Relaxed structures: R-3m NiBr2(0001) on P63/mmc GaSe(0001)

1 cell of NiBr2(0001) on 1 of GaSe(0001), with [1-210] along [11-20]; the film is strained by +3.1% and +3.1% in the plane and −3.5% along its normal. The learned potential PET-MAD placed the film on the substrate, for up to three pairs of terminations. DFT then relaxed up to 6 Å on each side of the interface, with the rest of the substrate held and the rest of the film rigid, and the same atoms of each slab alone.

The interface (6 Br, 6 Ga, 3 Ni and 6 Se atoms), relaxed in r2SCAN+rVV10:
21
Lattice="3.7575 0 0 -1.8787 3.2541 0 0 0 51.84" pbc="T T F"
Se -0.001 2.173 6.654
Ga 1.877 1.087 7.817
Ga 1.88 1.085 10.258
Se 0 2.169 11.419
Se 1.879 1.085 14.679
Ga 0 2.169 15.838
Ga 0 2.169 18.272
Se 1.879 1.085 19.431
Se 0 2.169 22.691
Ga 1.878 1.084 23.853
Ga 1.881 1.08 26.292
Se 0.002 2.165 27.448
Br 1.874 1.095 30.724
Ni -0.005 2.18 32.094
Br -0.005 0.01 33.464
Br -0.005 2.18 36.585
Ni -0.005 0.01 37.955
Br 1.874 1.095 39.325
Br -0.005 0.01 42.446
Ni 1.874 1.095 43.816
Br -0.005 2.18 45.186

The strained slab of R-3m NiBr2(0001) alone (6 Br and 3 Ni atoms), relaxed in r2SCAN+rVV10:
9
Lattice="3.7575 0 0 -1.8787 3.2541 0 0 0 28" pbc="T T F"
Br 1.874 1.095 6.569
Ni -0.005 2.18 7.953
Br -0.005 0.01 9.333
Br -0.005 2.18 12.63
Ni -0.005 0.01 14
Br 1.874 1.095 15.37
Br -0.005 0.01 18.491
Ni 1.874 1.095 19.861
Br -0.005 2.18 21.231
